Relaxed structures from a DFT study of a Si dangling bond (backed by two Si and one O) near the interface of SiO2 on Si(001)

They can include metastable forms and reference structures, such as a clean host or a free molecule. Learned potentials proposed many of the starting structures, and made any amorphous part.

A reaction's end (H7O87Si166, net moment 1 μB), relaxed in r2SCAN:
260
Lattice="12.1738 0 0 0 12.1738 0 -0.3008 0.1299 29.8115" pbc="T T T"
O 5.977 6.067 0.091
Si 9.363 11.25 0.106
O 3.813 1.392 0.197
Si 2.462 8.95 0.406
Si 2.265 0.923 0.537
O 10.424 10.09 0.468
Si 4.489 5.552 0.634
Si 11.73 7.676 0.624
Si 7.119 10.568 0.625
Si 5.29 1.925 0.69
Si 11.912 3.909 0.726
Si 7.465 6.612 0.665
Si 9.564 3.285 0.886
O 9.886 0.31 0.999
Si 2.327 10.984 1.68
Si 3.523 7.341 1.819
Si 6.118 0.084 1.918
Si 1.121 2.436 1.944
Si 7.21 8.588 1.922
Si 10.913 9.432 1.915
Si 8.419 4.965 2.032
Si 12.107 5.869 1.975
Si 4.826 3.737 2.066
Si 9.667 1.396 2.21
Si 4.179 11.565 3.142
Si 5.332 8.011 3.233
Si 0.518 10.42 3.16
Si 2.923 3.143 3.311
Si 1.768 6.644 3.253
Si 9.044 9.096 3.323
Si 7.81 0.692 3.427
Si 11.586 1.786 3.444
Si 6.647 4.287 3.406
Si 10.255 5.557 3.382
Si 1.13 8.553 4.54
Si 3.552 1.225 4.561
Si 5.997 6.184 4.639
Si 4.76 9.808 4.624
Si 10.883 3.682 4.691
Si 2.369 4.921 4.719
Si 8.448 10.965 4.664
Si -0.043 12.114 4.72
Si 7.211 2.485 4.785
Si 9.658 7.347 4.753
Si 1.785 0.616 6.016
Si 5.338 1.84 6.02
Si 0.526 4.311 6.047
Si 4.205 5.535 6.035
Si 11.527 7.977 6.016
Si 2.937 9.162 5.968
Si 6.601 10.373 6.008
Si 10.266 11.562 6.045
Si 9.069 3.077 6.077
Si 7.807 6.739 6.054
Si 9.675 1.234 7.397
Si 1.15 2.461 7.368
Si 4.783 3.685 7.376
Si 8.433 4.908 7.409
Si -0.068 6.144 7.388
Si 3.574 7.362 7.372
Si 7.213 8.564 7.402
Si 10.884 9.761 7.418
Si 2.366 10.972 7.375
Si 5.994 12.2 7.374
Si 7.827 0.645 8.736
Si 11.499 1.865 8.745
Si 2.965 3.087 8.739
Si 10.274 5.528 8.746
Si 1.758 6.737 8.743
Si 4.181 11.579 8.744
Si 6.603 4.283 8.758
Si 5.399 7.941 8.761
Si 9.045 9.151 8.773
Si 0.54 10.4 8.755
Si -0.067 0.06 10.116
Si 3.574 1.254 10.091
Si 7.236 2.468 10.115
Si 10.903 3.704 10.106
Si 2.381 4.914 10.109
Si 5.995 6.104 10.14
Si 9.639 7.309 10.135
Si 1.132 8.559 10.094
Si 4.8 9.768 10.111
Si 8.437 11.003 10.104
Si 11.482 7.93 11.45
Si 2.971 9.136 11.437
Si 1.758 0.668 11.476
Si 5.399 1.855 11.451
Si 9.064 3.118 11.462
Si 0.574 4.295 11.464
Si 4.177 5.503 11.524
Si 7.818 6.695 11.519
Si 6.613 10.403 11.469
Si 10.264 11.632 11.451
Si 6 0.059 12.838
Si 9.683 1.307 12.808
Si -0.022 6.119 12.81
Si 7.19 8.565 12.808
Si 10.832 9.768 12.766
Si 2.365 10.966 12.75
Si 1.203 2.501 12.877
Si 4.812 3.647 12.851
Si 8.452 4.878 12.926
Si 3.55 7.355 12.866
Si 0.533 10.291 14.048
Si 7.836 0.766 14.165
Si 11.504 1.931 14.182
Si 10.367 5.536 14.19
Si 5.384 7.985 14.199
Si 9.003 9.211 14.153
Si 4.145 11.565 14.153
Si 3.055 3.023 14.295
Si 6.58 4.238 14.288
Si 1.747 6.706 14.262
Si -0.033 12.159 15.312
Si 5.992 6.164 15.522
Si 9.721 7.409 15.471
Si 8.346 11.095 15.466
Si 10.944 3.729 15.621
Si 2.517 4.903 15.612
Si 1.07 8.558 15.573
Si 4.777 9.798 15.58
Si 3.589 1.123 15.651
Si 7.157 2.396 15.752
Si 10.367 11.394 16.555
Si 7.955 6.573 16.698
Si 1.754 0.117 16.796
Si 6.435 10.936 16.817
Si 8.909 3.559 16.851
Si 0.693 4.339 16.929
Si 11.271 8.473 16.899
Si 2.83 9.391 16.854
Si 5.554 1.048 17.009
Si 4.307 5.587 17.04
O 8.313 5.048 17.211
O 10.793 10.007 17.283
O 2.297 10.857 17.378
O 0.406 5.795 17.608
H 4.784 4.375 17.776
O 7.852 7.604 17.961
O 10.423 0.313 18.058
H 9.931 1.166 18.141
O 1.061 0.782 18.164
O 1.031 3.37 18.217
O 3.06 8.457 18.199
O 6.914 10.159 18.2
H 11.37 0.482 18.299
O 9.332 3.027 18.384
O 11.338 7.855 18.414
Si 4.134 7.322 18.67
Si 11.71 6.35 18.846
Si 7.031 8.673 18.843
Si 1.534 2.079 19.037
O 10.378 5.452 18.981
O 5.53 8.094 18.984
Si 4.603 1.301 19.193
O 3.142 2.068 19.191
Si 9.68 4.127 19.571
O 4.363 11.975 19.808
O 3.708 6.733 20.15
O 5.563 2.137 20.203
O 0.409 6.323 20.184
O 7.829 8.808 20.239
O 8.365 4.575 20.362
O 0.754 1.954 20.451
O 10.754 3.417 20.512
H 2.14 11.002 20.565
O 6.064 5.712 20.771
O 7.967 1.452 21.038
Si 3.469 11.37 21.048
O 10.562 0.883 21.119
H 2.406 7.947 21.113
O 8.718 11.143 21.141
Si 11.521 2.2 21.214
Si 4.71 6.354 21.39
Si 6.525 2.023 21.501
Si 7.267 4.908 21.485
Si 8.112 9.699 21.558
Si 9.082 0.448 21.651
Si 0.525 6.941 21.67
O 4.187 10.072 21.692
O 1.705 8.036 21.769
O 11.304 7.654 22.047
O 6.726 3.51 22.105
O 3.346 0.348 22.183
O 5.09 7.689 22.206
O 4.008 5.236 22.317
O 6.708 9.843 22.332
O 9.182 9.038 22.549
O 5.856 1.067 22.633
O 0.758 5.672 22.646
Si 5.23 9.251 22.602
O 11.769 2.635 22.744
O 7.806 5.829 22.703
Si 4.327 1.129 23.2
O 3.893 2.679 23.155
O 9.966 4.552 23.201
Si 10.385 8.229 23.232
O 9.009 0.582 23.259
Si 3.873 4.226 23.576
Si 8.945 5.637 23.841
Si 10.996 3.506 23.877
O 9.735 7.019 24.099
Si 1.071 5.307 24.181
O 11.29 9.134 24.229
O 4.968 9.419 24.197
O 2.448 4.494 24.274
O 11.275 0.228 24.457
Si 9.832 0.938 24.6
O 4.229 0.441 24.667
O -0.094 4.324 24.749
O 5.037 4.501 24.673
O 10.096 2.521 24.781
O 1.139 6.667 25.03
O 1.68 11.987 24.951
O 4.794 7.041 25.126
O 8.344 5.105 25.232
Si 5.424 8.493 25.454
O 7.051 8.482 25.597
Si 0.206 12.152 25.602
Si 3.071 12.268 25.749
Si 11.169 9.37 25.839
O 9.034 0.433 25.882
Si 4.932 5.608 25.856
O 9.574 9.419 26.083
O -0.257 10.746 26.299
Si 1.111 7.371 26.485
O 2.252 8.518 26.504
O 0.302 1.314 26.556
O 11.854 8.127 26.64
Si 8.06 9.256 26.614
O 2.897 1.389 26.714
Si 7.736 5.069 26.727
O 6.264 5.733 26.749
O 3.304 10.997 26.712
O 3.656 5.24 26.752
O 7.438 10.742 26.807
O 4.81 8.963 26.88
O 7.457 3.544 27.167
Si 8.258 12.086 27.181
Si 3.316 9.475 27.256
Si 1.548 1.92 27.452
O 1.74 3.541 27.609
O 1.373 6.199 27.59
O 8.729 5.877 27.725
O 7.256 1.031 27.751
Si 2.467 4.998 27.812
O 8.163 8.465 28.015
O 9.315 11.722 28.347
Si 7.278 2.515 28.395
Si 8.737 7.142 28.779
O 3.016 9.389 28.842
O 1.268 1.198 28.875
H -0.164 4.278 29.127
O 5.884 2.618 29.228
H 6.034 10.488 29.19
O 8.556 2.797 29.336
O 3.16 5.151 29.267
O 10.267 7.417 29.307
O 0.669 8.456 29.801

A reaction's end (H7O87Si166, net moment 1 μB), relaxed in r2SCAN:
260
Lattice="12.1738 0 0 0 12.1738 0 -0.3008 0.1299 29.8115" pbc="T T T"
O 5.98 6.066 0.094
Si 9.366 11.25 0.102
O 3.812 1.39 0.197
Si 2.462 8.947 0.405
Si 2.265 0.921 0.54
O 10.428 10.091 0.465
Si 4.492 5.55 0.636
Si 11.732 7.675 0.629
Si 7.122 10.567 0.624
Si 5.29 1.922 0.692
Si 11.914 3.908 0.726
Si 7.465 6.612 0.674
Si 9.565 3.284 0.885
O 9.888 0.311 0.991
Si 2.329 10.981 1.679
Si 3.525 7.339 1.819
Si 6.12 0.081 1.917
Si 1.124 2.435 1.945
Si 7.211 8.589 1.925
Si 10.915 9.434 1.914
Si 8.422 4.963 2.034
Si 12.11 5.867 1.977
Si 4.828 3.735 2.067
Si 9.67 1.394 2.207
Si 4.181 11.562 3.142
Si 5.333 8.011 3.234
Si 0.521 10.418 3.159
Si 2.926 3.141 3.312
Si 1.771 6.642 3.254
Si 9.048 9.095 3.322
Si 7.814 0.69 3.425
Si 11.588 1.783 3.443
Si 6.65 4.285 3.407
Si 10.258 5.554 3.383
Si 1.133 8.551 4.539
Si 3.555 1.223 4.561
Si 6.001 6.183 4.638
Si 4.762 9.806 4.625
Si 10.887 3.679 4.691
Si 2.373 4.92 4.719
Si 8.451 10.964 4.663
Si -0.04 12.112 4.719
Si 7.215 2.482 4.784
Si 9.662 7.346 4.752
Si 1.789 0.614 6.016
Si 5.343 1.838 6.018
Si 0.531 4.309 6.046
Si 4.21 5.534 6.035
Si 11.531 7.975 6.015
Si 2.941 9.16 5.968
Si 6.605 10.371 6.006
Si 10.27 11.56 6.044
Si 9.074 3.074 6.075
Si 7.811 6.737 6.052
Si 9.679 1.232 7.396
Si 1.156 2.459 7.368
Si 4.789 3.684 7.375
Si 8.438 4.906 7.407
Si -0.064 6.141 7.386
Si 3.58 7.361 7.371
Si 7.218 8.562 7.4
Si 10.888 9.759 7.417
Si 2.37 10.97 7.375
Si 5.999 12.199 7.372
Si 7.832 0.642 8.733
Si 11.504 1.863 8.742
Si 2.972 3.084 8.738
Si 10.279 5.524 8.744
Si 1.763 6.735 8.741
Si 4.186 11.578 8.743
Si 6.61 4.282 8.756
Si 5.406 7.94 8.759
Si 9.05 9.149 8.771
Si 0.543 10.399 8.754
Si -0.06 0.059 10.114
Si 3.581 1.252 10.091
Si 7.241 2.465 10.111
Si 10.908 3.701 10.104
Si 2.388 4.912 10.106
Si 6.004 6.104 10.138
Si 9.644 7.306 10.132
Si 1.136 8.556 10.092
Si 4.81 9.768 10.109
Si 8.444 11.002 10.101
Si 11.487 7.923 11.447
Si 2.977 9.135 11.429
Si 10.271 11.632 11.448
Si 1.764 0.668 11.474
Si 5.407 1.852 11.453
Si 9.068 3.113 11.459
Si 0.581 4.292 11.46
Si 4.186 5.501 11.518
Si 7.827 6.695 11.521
Si 6.623 10.403 11.47
Si 2.377 10.964 12.743
Si 6.014 0.058 12.843
Si 9.687 1.305 12.807
Si 4.82 3.646 12.849
Si -0.018 6.111 12.808
Si 7.204 8.568 12.811
Si 10.84 9.765 12.757
Si 1.207 2.501 12.876
Si 8.454 4.87 12.921
Si 3.559 7.354 12.854
Si 0.546 10.28 14.033
Si 4.156 11.563 14.15
Si 7.848 0.767 14.178
Si 11.506 1.932 14.179
Si 10.371 5.513 14.185
Si 1.761 6.697 14.248
Si 5.387 7.99 14.189
Si 9.02 9.216 14.155
Si 3.061 3.025 14.292
Si 6.583 4.237 14.288
Si -0.012 12.155 15.286
Si 9.735 7.394 15.448
Si 5.988 6.171 15.51
Si 8.374 11.101 15.486
Si 3.607 1.128 15.644
Si 10.934 3.714 15.636
Si 2.52 4.901 15.611
Si 1.095 8.548 15.555
Si 4.793 9.8 15.578
Si 7.165 2.405 15.761
Si 10.419 11.366 16.557
Si 7.954 6.594 16.67
Si 1.776 0.112 16.765
Si 2.845 9.39 16.846
Si 6.447 10.941 16.82
Si 8.902 3.564 16.891
Si 0.688 4.333 16.919
Si 11.3 8.426 16.871
Si 5.562 1.052 17.01
Si 4.311 5.589 17.036
O 8.309 5.072 17.171
O 10.798 9.949 17.239
O 2.307 10.857 17.369
O 0.398 5.779 17.613
H 4.793 4.378 17.77
O 7.854 7.628 17.932
O 10.63 0.257 18.032
O 1.05 0.776 18.133
H 11.613 0.474 18.165
O 1.038 3.364 18.205
O 3.068 8.462 18.196
O 6.912 10.171 18.215
O 9.265 3.112 18.435
O 11.384 7.863 18.406
Si 4.137 7.323 18.669
Si 7.033 8.675 18.835
Si 11.721 6.357 18.855
H 10.234 12.231 18.899
Si 1.522 2.072 19.023
O 10.362 5.511 19.009
O 5.536 8.091 18.986
Si 4.6 1.301 19.191
O 3.125 2.041 19.186
Si 9.662 4.183 19.594
O 4.378 11.976 19.816
O 3.702 6.74 20.149
O 5.533 2.16 20.209
O 0.43 6.329 20.187
O 7.841 8.799 20.23
O 0.721 1.935 20.425
O 8.378 4.639 20.429
O 10.759 3.463 20.511
H 2.149 11.002 20.55
O 6.05 5.723 20.791
O 10.511 0.89 21.026
O 7.93 1.457 21.042
Si 3.471 11.376 21.047
H 2.407 7.951 21.123
O 8.707 11.148 21.099
Si 11.485 2.207 21.174
Si 4.692 6.364 21.398
Si 6.494 2.041 21.505
Si 7.249 4.93 21.522
Si 8.115 9.698 21.544
Si 9.05 0.455 21.633
Si 0.532 6.937 21.677
O 4.188 10.088 21.706
O 1.719 8.024 21.794
O 11.312 7.659 22.048
O 6.708 3.521 22.116
O 3.325 0.358 22.176
O 5.074 7.7 22.212
O 3.987 5.247 22.325
O 6.714 9.841 22.322
O 9.201 9.064 22.535
O 5.834 1.076 22.635
O 0.747 5.661 22.647
Si 5.233 9.259 22.606
O 11.707 2.592 22.722
O 7.763 5.843 22.758
O 9.022 0.566 23.237
Si 4.304 1.135 23.199
O 3.871 2.686 23.155
O 9.947 4.559 23.199
Si 10.391 8.239 23.229
Si 3.859 4.232 23.582
Si 10.966 3.492 23.858
Si 8.938 5.647 23.857
O 9.73 7.032 24.092
Si 1.052 5.292 24.183
O 11.292 9.138 24.234
O 4.983 9.427 24.203
O 2.438 4.497 24.288
O 11.267 0.227 24.465
Si 9.821 0.928 24.594
O 4.214 0.441 24.663
O -0.105 4.288 24.726
O 5.03 4.501 24.673
O 10.063 2.515 24.769
O 1.101 6.65 25.037
O 1.669 11.987 24.952
O 4.797 7.04 25.121
O 8.368 5.111 25.258
Si 5.428 8.491 25.456
O 7.054 8.473 25.603
Si 0.198 12.153 25.61
Si 3.062 12.262 25.749
Si 11.167 9.371 25.845
O 9.01 0.417 25.864
Si 4.931 5.609 25.855
O 9.571 9.42 26.084
O -0.263 10.748 26.307
Si 1.101 7.364 26.488
O 2.251 8.504 26.493
O 0.297 1.316 26.561
O 11.85 8.13 26.649
Si 8.06 9.251 26.621
O 2.892 1.38 26.718
Si 7.737 5.067 26.741
O 6.265 5.732 26.747
O 3.297 10.985 26.702
O 3.655 5.247 26.754
O 7.431 10.733 26.816
O 4.808 8.956 26.88
O 7.451 3.541 27.17
Si 3.311 9.465 27.249
Si 8.251 12.079 27.179
Si 1.546 1.919 27.456
O 1.744 3.539 27.607
O 1.369 6.195 27.594
O 8.724 5.869 27.748
O 7.254 1.028 27.751
Si 2.468 4.997 27.814
O 8.166 8.46 28.021
O 9.316 11.721 28.34
Si 7.277 2.511 28.398
Si 8.738 7.14 28.793
O 3.009 9.382 28.835
O 1.265 1.198 28.879
H -0.16 4.276 29.128
O 5.883 2.613 29.23
H 6.035 10.483 29.19
O 8.556 2.795 29.336
O 3.163 5.148 29.268
O 10.27 7.415 29.312
O 0.669 8.453 29.802

A reaction's end (H7O87Si166, net moment 1 μB), relaxed in r2SCAN:
260
Lattice="12.1738 0 0 0 12.1738 0 -0.3008 0.1299 29.8115" pbc="T T T"
O 5.979 6.061 0.099
Si 9.365 11.247 0.095
O 3.816 1.384 0.204
Si 2.465 8.943 0.394
Si 2.266 0.92 0.533
O 10.426 10.088 0.462
Si 4.491 5.544 0.637
Si 11.729 7.67 0.623
Si 7.121 10.56 0.621
Si 5.293 1.918 0.693
Si 11.915 3.903 0.723
Si 7.466 6.61 0.667
Si 9.566 3.28 0.879
O 9.884 0.304 0.995
Si 2.33 10.976 1.671
Si 3.525 7.335 1.816
Si 6.122 0.075 1.916
Si 1.123 2.43 1.943
Si 7.212 8.584 1.925
Si 10.913 9.429 1.908
Si 8.423 4.959 2.028
Si 12.109 5.863 1.974
Si 4.829 3.729 2.07
Si 9.669 1.39 2.205
Si 4.182 11.554 3.138
Si 5.333 8.004 3.232
Si 0.522 10.411 3.153
Si 2.926 3.133 3.312
Si 1.772 6.634 3.251
Si 9.05 9.089 3.321
Si 7.815 0.683 3.424
Si 11.589 1.777 3.44
Si 6.654 4.276 3.405
Si 10.257 5.548 3.38
Si 1.133 8.544 4.534
Si 3.555 1.212 4.556
Si 6.002 6.173 4.632
Si 4.762 9.8 4.621
Si 10.886 3.672 4.688
Si 2.373 4.912 4.716
Si 8.453 10.957 4.661
Si -0.039 12.104 4.713
Si 7.217 2.473 4.784
Si 9.662 7.339 4.751
Si 1.789 0.601 6.012
Si 5.342 1.825 6.015
Si 0.531 4.3 6.043
Si 4.213 5.521 6.03
Si 7.809 6.732 6.048
Si 11.532 7.965 6.012
Si 2.939 9.152 5.964
Si 6.606 10.364 6.003
Si 10.273 11.551 6.041
Si 9.077 3.064 6.075
Si 9.683 1.22 7.398
Si 1.152 2.446 7.363
Si 4.785 3.668 7.375
Si 8.435 4.898 7.401
Si -0.061 6.132 7.386
Si 3.58 7.348 7.366
Si 7.217 8.555 7.402
Si 10.892 9.751 7.412
Si 2.368 10.959 7.378
Si 5.999 12.187 7.375
Si 7.835 0.63 8.734
Si 11.51 1.846 8.746
Si 2.964 3.07 8.735
Si 6.61 4.261 8.749
Si 10.275 5.518 8.734
Si 1.772 6.724 8.74
Si 4.186 11.564 8.743
Si 5.399 7.933 8.757
Si 9.056 9.141 8.764
Si 0.543 10.384 8.757
Si 3.576 1.237 10.086
Si 7.243 2.452 10.114
Si 10.896 3.69 10.092
Si 2.379 4.894 10.104
Si 5.997 6.084 10.117
Si 9.655 7.303 10.123
Si 1.153 8.544 10.094
Si 4.799 9.756 10.114
Si 8.449 10.989 10.102
Si -0.058 12.214 10.124
Si 5.399 1.841 11.446
Si 11.506 7.911 11.445
Si 1.772 0.644 11.485
Si 9.073 3.093 11.467
Si 0.556 4.287 11.453
Si 4.183 5.485 11.507
Si 7.83 6.67 11.485
Si 2.972 9.14 11.46
Si 6.622 10.382 11.461
Si 10.271 11.615 11.463
Si 9.679 1.285 12.833
Si 1.174 2.488 12.841
Si 4.819 3.637 12.848
Si -0.031 6.098 12.825
Si 7.205 8.527 12.777
Si 10.879 9.747 12.755
Si 2.384 10.965 12.81
Si 6.002 12.212 12.823
Si 8.463 4.87 12.904
Si 3.548 7.329 12.851
Si 9.041 9.141 14.081
Si 0.534 10.315 14.102
Si 7.816 0.71 14.166
Si 11.523 1.878 14.192
Si 3.01 3.038 14.233
Si 10.356 5.501 14.211
Si 5.394 7.948 14.161
Si 4.198 11.567 14.202
Si 6.61 4.229 14.265
Si 1.751 6.693 14.258
Si 8.435 11.003 15.365
Si -0.069 12.146 15.425
Si 6.002 6.149 15.512
Si 9.724 7.393 15.485
Si 3.546 1.185 15.609
Si 10.957 3.672 15.621
Si 2.511 4.889 15.609
Si 1.089 8.543 15.578
Si 4.823 9.734 15.573
Si 7.174 2.397 15.722
Si 7.974 6.493 16.708
Si 10.294 11.414 16.691
Si 1.794 0.128 16.818
Si 2.869 9.368 16.844
Si 6.648 10.605 16.781
Si 8.953 3.443 16.881
Si 0.682 4.323 16.927
Si 11.289 8.456 16.9
Si 5.268 1.819 17.005
O 8.347 4.95 17.037
Si 4.305 5.603 17.027
O 10.792 9.965 17.252
O 2.377 10.853 17.314
H 6.154 11.947 17.262
O 0.398 5.781 17.602
H 4.779 4.396 17.773
O 9.823 0.22 17.91
O 7.218 9.81 18.09
O 1.284 0.772 18.23
O 0.991 3.351 18.207
O 7.878 7.238 18.154
O 3.104 8.477 18.216
O 11.368 7.849 18.418
O 9.261 3.08 18.451
H 10.403 0.393 18.659
Si 4.154 7.317 18.678
Si 11.71 6.338 18.849
Si 7.134 8.436 18.919
O 10.363 5.47 18.975
O 5.566 8.05 19.028
Si 1.537 2.114 19.083
Si 4.574 1.516 19.246
O 3.121 2.267 19.378
Si 9.647 4.165 19.597
O 4.395 12.139 19.766
O 3.694 6.706 20.138
O 0.402 6.303 20.194
O 5.584 2.273 20.263
O 7.883 8.67 20.327
O 8.358 4.664 20.405
O 0.704 1.974 20.46
H 2.219 11.039 20.476
O 10.712 3.46 20.556
O 6.035 5.711 20.836
Si 3.525 11.447 20.984
O 10.521 0.873 21.056
O 7.941 1.444 21.056
H 2.397 7.915 21.083
O 8.691 11.109 21.102
Si 11.464 2.203 21.196
Si 4.669 6.361 21.41
Si 7.27 4.949 21.542
Si 9.057 0.417 21.614
Si 6.54 2.071 21.55
Si 8.142 9.661 21.582
O 4.274 10.16 21.624
Si 0.528 6.917 21.68
O 1.733 7.987 21.778
O 11.325 7.662 22.069
O 3.348 0.377 22.161
O 6.792 3.538 22.188
O 5.024 7.724 22.189
O 3.955 5.262 22.351
O 6.74 9.8 22.357
O 9.234 9.085 22.603
Si 5.231 9.28 22.576
O 5.847 1.106 22.661
O 11.7 2.591 22.745
O 0.735 5.65 22.665
O 7.798 5.895 22.749
O 9.015 0.522 23.23
Si 4.309 1.15 23.201
O 3.862 2.697 23.174
O 9.943 4.564 23.211
Si 10.423 8.241 23.264
Si 3.837 4.24 23.602
Si 10.949 3.485 23.871
Si 8.951 5.665 23.864
O 9.767 7.031 24.13
Si 1.028 5.284 24.203
O 4.949 9.443 24.173
O 2.421 4.499 24.322
O 11.333 9.134 24.268
O 11.256 0.223 24.476
Si 9.801 0.914 24.579
O 4.205 0.443 24.66
O 5.014 4.51 24.689
O 10.031 2.503 24.764
O -0.127 4.279 24.751
O 1.657 11.996 24.956
O 1.067 6.643 25.059
O 4.8 7.054 25.109
O 8.354 5.123 25.254
Si 5.416 8.515 25.425
O 7.044 8.5 25.576
Si 0.188 12.163 25.617
Si 3.053 12.27 25.744
O 8.994 0.41 25.859
Si 4.928 5.63 25.857
Si 11.173 9.383 25.87
O 9.571 9.434 26.085
O -0.265 10.764 26.335
Si 1.087 7.368 26.502
O 2.243 8.504 26.49
O 0.291 1.331 26.564
Si 8.054 9.255 26.605
O 2.89 1.39 26.715
Si 7.728 5.07 26.736
O 11.845 8.145 26.69
O 3.278 10.996 26.708
O 3.653 5.285 26.768
O 6.261 5.747 26.753
O 7.422 10.731 26.831
O 4.8 8.974 26.855
O 7.438 3.544 27.168
Si 3.304 9.47 27.236
Si 8.245 12.079 27.176
Si 1.544 1.931 27.45
O 1.746 3.55 27.607
O 1.364 6.207 27.618
O 7.25 1.027 27.756
Si 2.466 5.009 27.818
O 8.723 5.854 27.753
O 8.159 8.445 27.998
O 9.313 11.726 28.339
Si 7.275 2.512 28.393
Si 8.734 7.136 28.78
O 3.012 9.375 28.828
O 1.268 1.21 28.877
H -0.157 4.271 29.126
O 5.887 2.616 29.237
H 6.028 10.471 29.193
O 8.558 2.795 29.331
O 3.16 5.14 29.278
O 10.263 7.412 29.312
O 0.668 8.45 29.805
